Relaxed crystal structures

Hf2BO (R-3m), relaxed in r2SCAN:
{"group": "R-3m", "cell": {"a": 3.323, "c": 16.228}, "sites": [["Hf", "6c", 0, 0, 0.2543], ["B", "3a", 0, 0, 0], ["O", "3b", 0, 0, 0.5]]}

Hf2BO (Fd-3m), relaxed in r2SCAN:
{"group": "Fd-3m", "origin": 2, "cell": {"a": 9.391}, "sites": [["Hf", "32e", 0.2455, 0.2455, 0.2455], ["B", "16c", 0, 0, 0], ["O", "16d", 0.5, 0.5, 0.5]]}

Hf8B4O3 (R-3m), relaxed in r2SCAN:
{"group": "R-3m", "cell": {"a": 6.614, "c": 16.393}, "sites": [["Hf", "6c", 0, 0, 0.2444], ["Hf", "18h", 0.1632, 0.8368, 0.0824], ["B", "3a", 0, 0, 0], ["B", "9d", 0.5, 0, 0.5], ["O", "9e", 0.5, 0, 0]]}

Hf3PbB (Pm-3m), relaxed in r2SCAN:
{"group": "Pm-3m", "cell": {"a": 4.6}, "sites": [["Hf", "3c", 0, 0.5, 0.5], ["Pb", "1a", 0, 0, 0], ["B", "1b", 0.5, 0.5, 0.5]]}

Hf2RuOs (Fm-3m), relaxed in r2SCAN:
{"group": "Fm-3m", "cell": {"a": 6.476}, "sites": [["Hf", "8c", 0.25, 0.25, 0.25], ["Os", "4a", 0, 0, 0], ["Ru", "4b", 0.5, 0.5, 0.5]]}

Hf3B4Bi (P-6m2), relaxed in r2SCAN:
{"group": "P-6m2", "cell": {"a": 3.218, "c": 11.675}, "sites": [["Hf", "1a", 0, 0, 0], ["Hf", "2g", 0, 0, 0.2902], ["B", "2h", "1/3", "2/3", 0.1476], ["B", "2i", "2/3", "1/3", 0.1474], ["Bi", "1d", "1/3", "2/3", 0.5]]}

Mg2Hf5B8 (P-3m1), relaxed in r2SCAN:
{"group": "P-3m1", "cell": {"a": 3.144, "c": 21.667}, "sites": [["Hf", "1a", 0, 0, 0], ["Hf", "2c", 0, 0, 0.1605], ["Hf", "2c", 0, 0, 0.3188], ["B", "2d", "1/3", "2/3", 0.0802], ["B", "2d", "1/3", "2/3", 0.9197], ["B", "2d", "1/3", "2/3", 0.2408], ["B", "2d", "1/3", "2/3", 0.759], ["Mg", "2d", "1/3", "2/3", 0.4394]]}

Hf5Cd2B8 (P-3m1), relaxed in r2SCAN:
{"group": "P-3m1", "cell": {"a": 3.146, "c": 21.301}, "sites": [["Hf", "1a", 0, 0, 0], ["Hf", "2c", 0, 0, 0.1632], ["Hf", "2c", 0, 0, 0.3237], ["B", "2d", "1/3", "2/3", 0.0816], ["B", "2d", "1/3", "2/3", 0.9184], ["B", "2d", "1/3", "2/3", 0.2447], ["B", "2d", "1/3", "2/3", 0.7548], ["Cd", "2d", "1/3", "2/3", 0.4418]]}

Cd (Fm-3m), relaxed in r2SCAN:
{"group": "Fm-3m", "cell": {"a": 4.428}, "sites": [["Cd", "4a", 0, 0, 0]]}

Hf5In2B8 (P-3m1), relaxed in r2SCAN:
{"group": "P-3m1", "cell": {"a": 3.16, "c": 21.5}, "sites": [["Hf", "1a", 0, 0, 0], ["Hf", "2c", 0, 0, 0.1614], ["Hf", "2c", 0, 0, 0.3203], ["B", "2d", "1/3", "2/3", 0.0806], ["B", "2d", "1/3", "2/3", 0.9193], ["B", "2d", "1/3", "2/3", 0.242], ["B", "2d", "1/3", "2/3", 0.7576], ["In", "2d", "1/3", "2/3", 0.4372]]}

Hf5In2B8 (P-6m2), relaxed in r2SCAN:
{"group": "P-6m2", "cell": {"a": 3.161, "c": 21.615}, "sites": [["Hf", "1a", 0, 0, 0], ["Hf", "2g", 0, 0, 0.1605], ["Hf", "2g", 0, 0, 0.3186], ["B", "2h", "1/3", "2/3", 0.0802], ["B", "2i", "2/3", "1/3", 0.0803], ["B", "2h", "1/3", "2/3", 0.2406], ["B", "2i", "2/3", "1/3", 0.2411], ["In", "2h", "1/3", "2/3", 0.4341]]}

Hf5Ga2B8 (P-6m2), relaxed in r2SCAN:
{"group": "P-6m2", "cell": {"a": 3.139, "c": 20.824}, "sites": [["Hf", "1a", 0, 0, 0], ["Hf", "2g", 0, 0, 0.1673], ["Hf", "2g", 0, 0, 0.3318], ["B", "2h", "1/3", "2/3", 0.0836], ["B", "2i", "2/3", "1/3", 0.0837], ["B", "2h", "1/3", "2/3", 0.2506], ["B", "2i", "2/3", "1/3", 0.2512], ["Ga", "2h", "1/3", "2/3", 0.4411]]}

Hf5Hg2B8 (P-3m1), relaxed in r2SCAN:
{"group": "P-3m1", "cell": {"a": 3.159, "c": 21.059}, "sites": [["Hf", "1a", 0, 0, 0], ["Hf", "2c", 0, 0, 0.1648], ["Hf", "2c", 0, 0, 0.3266], ["B", "2d", "1/3", "2/3", 0.0823], ["B", "2d", "1/3", "2/3", 0.9176], ["B", "2d", "1/3", "2/3", 0.247], ["B", "2d", "1/3", "2/3", 0.7524], ["Hg", "2d", "1/3", "2/3", 0.441]]}

Li2Hf5B8 (P-3m1), relaxed in PBEsol:
{"group": "P-3m1", "cell": {"a": 3.126, "c": 21.551}, "sites": [["Hf", "1a", 0, 0, 0], ["Hf", "2c", 0, 0, 0.16], ["Hf", "2c", 0, 0, 0.3179], ["B", "2d", "1/3", "2/3", 0.08], ["B", "2d", "1/3", "2/3", 0.92], ["B", "2d", "1/3", "2/3", 0.2403], ["B", "2d", "1/3", "2/3", 0.7597], ["Li", "2d", "1/3", "2/3", 0.4382]]}

Hf5Au2B8 (P-3m1), relaxed in PBEsol:
{"group": "P-3m1", "cell": {"a": 3.133, "c": 20.378}, "sites": [["Hf", "1a", 0, 0, 0], ["Hf", "2c", 0, 0, 0.169], ["Hf", "2c", 0, 0, 0.3363], ["B", "2d", "1/3", "2/3", 0.0844], ["B", "2d", "1/3", "2/3", 0.9153], ["B", "2d", "1/3", "2/3", 0.2534], ["B", "2d", "1/3", "2/3", 0.7457], ["Au", "2d", "1/3", "2/3", 0.4442]]}

Hf5Ge2B8 (P-6m2), relaxed in PBEsol:
{"group": "P-6m2", "cell": {"a": 3.128, "c": 20.446}, "sites": [["Hf", "1a", 0, 0, 0], ["Hf", "2g", 0, 0, 0.1687], ["Hf", "2g", 0, 0, 0.3358], ["B", "2h", "1/3", "2/3", 0.0844], ["B", "2i", "2/3", "1/3", 0.0845], ["B", "2h", "1/3", "2/3", 0.2531], ["B", "2i", "2/3", "1/3", 0.2538], ["Ge", "2h", "1/3", "2/3", 0.4403]]}

Hf5Sn2B8 (P-6m2), relaxed in PBEsol:
{"group": "P-6m2", "cell": {"a": 3.152, "c": 21.397}, "sites": [["Hf", "1a", 0, 0, 0], ["Hf", "2g", 0, 0, 0.1606], ["Hf", "2g", 0, 0, 0.319], ["B", "2h", "1/3", "2/3", 0.0803], ["B", "2i", "2/3", "1/3", 0.0804], ["B", "2h", "1/3", "2/3", 0.241], ["B", "2i", "2/3", "1/3", 0.2415], ["Sn", "2h", "1/3", "2/3", 0.4316]]}

Hf5Sn2B8 (P-6m2), relaxed in r2SCAN:
{"group": "P-6m2", "cell": {"a": 3.165, "c": 21.556}, "sites": [["Hf", "1a", 0, 0, 0], ["Hf", "2g", 0, 0, 0.1608], ["Hf", "2g", 0, 0, 0.3194], ["B", "2h", "1/3", "2/3", 0.0804], ["B", "2i", "2/3", "1/3", 0.0805], ["B", "2h", "1/3", "2/3", 0.2413], ["B", "2i", "2/3", "1/3", 0.2418], ["Sn", "2h", "1/3", "2/3", 0.4317]]}

Hf5Sn2B8 (P-6m2), relaxed in r2SCAN:
{"group": "P-6m2", "cell": {"a": 3.162, "c": 43.475}, "sites": [["Sn", "1c", "1/3", "2/3", 0], ["Hf", "2g", 0, 0, 0.0561], ["Hf", "2g", 0, 0, 0.1348], ["Hf", "2g", 0, 0, 0.2146], ["Hf", "2g", 0, 0, 0.2944], ["Hf", "2g", 0, 0, 0.3731], ["B", "2h", "1/3", "2/3", 0.0948], ["B", "2i", "2/3", "1/3", 0.0947], ["B", "2h", "1/3", "2/3", 0.1746], ["B", "2i", "2/3", "1/3", 0.1746], ["B", "2h", "1/3", "2/3", 0.2545], ["B", "2i", "2/3", "1/3", 0.2546], ["B", "2h", "1/3", "2/3", 0.3343], ["B", "2i", "2/3", "1/3", 0.3345], ["Sn", "2h", "1/3", "2/3", 0.4301], ["Sn", "1d", "1/3", "2/3", 0.5]]}

Hf5Sn2B8 (P-6m2), relaxed in r2SCAN:
{"group": "P-6m2", "cell": {"a": 3.162, "c": 65.355}, "sites": [["Hf", "1a", 0, 0, 0], ["Hf", "2g", 0, 0, 0.0531], ["Hf", "2g", 0, 0, 0.1054], ["Hf", "2g", 0, 0, 0.18], ["Hf", "2g", 0, 0, 0.2324], ["Hf", "2g", 0, 0, 0.2854], ["Hf", "2g", 0, 0, 0.3386], ["Hf", "2g", 0, 0, 0.3908], ["B", "2h", "1/3", "2/3", 0.0266], ["B", "2i", "2/3", "1/3", 0.0266], ["B", "2h", "1/3", "2/3", 0.0797], ["B", "2i", "2/3", "1/3", 0.0797], ["B", "2h", "1/3", "2/3", 0.2058], ["B", "2i", "2/3", "1/3", 0.2057], ["B", "2h", "1/3", "2/3", 0.2589], ["B", "2i", "2/3", "1/3", 0.2589], ["B", "2h", "1/3", "2/3", 0.312], ["B", "2i", "2/3", "1/3", 0.3121], ["B", "2h", "1/3", "2/3", 0.3651], ["B", "2i", "2/3", "1/3", 0.3653], ["Sn", "2h", "1/3", "2/3", 0.1427], ["Sn", "2h", "1/3", "2/3", 0.4289], ["Sn", "2h", "1/3", "2/3", 0.4759]]}
